Relaxed surfaces of Ge2Se2SbAs (P3m1)

Miller indices refer to the conventional cell with roughly a = 4.0 Å, c = 10.4 Å. A slab's termination, or an adsorbate's site, needn't be the most stable one. Unless it was free, the lattice is the bulk crystal's, which may come from another functional.

A (0001) slab (1 As, 2 Ge, 1 Sb and 2 Se atoms), relaxed in r2SCAN+rVV10 with the first 2 atoms held:
6
Lattice="3.9173 0 0 -1.9586 3.3924 0 0 0 22.5171" pbc="T T F"
Ge 0 0 10.581
Se 0 2.262 11.881
Sb 0 2.262 7.099
As 1.959 1.131 8.565
Ge 1.959 1.131 14.165
Se 0 0 15.442

A (0001) slab (1 As, 2 Ge, 1 Sb and 2 Se atoms), relaxed in r2SCAN+rVV10 with the first 2 atoms held:
6
Lattice="3.9173 0 0 -1.9586 3.3924 0 0 0 23.0574" pbc="T T F"
Sb 0 2.262 11.176
As 1.959 1.131 12.648
Ge 1.959 1.131 6.709
Se 0 0 8.036
Ge 0 0 14.666
Se 0 2.262 15.928
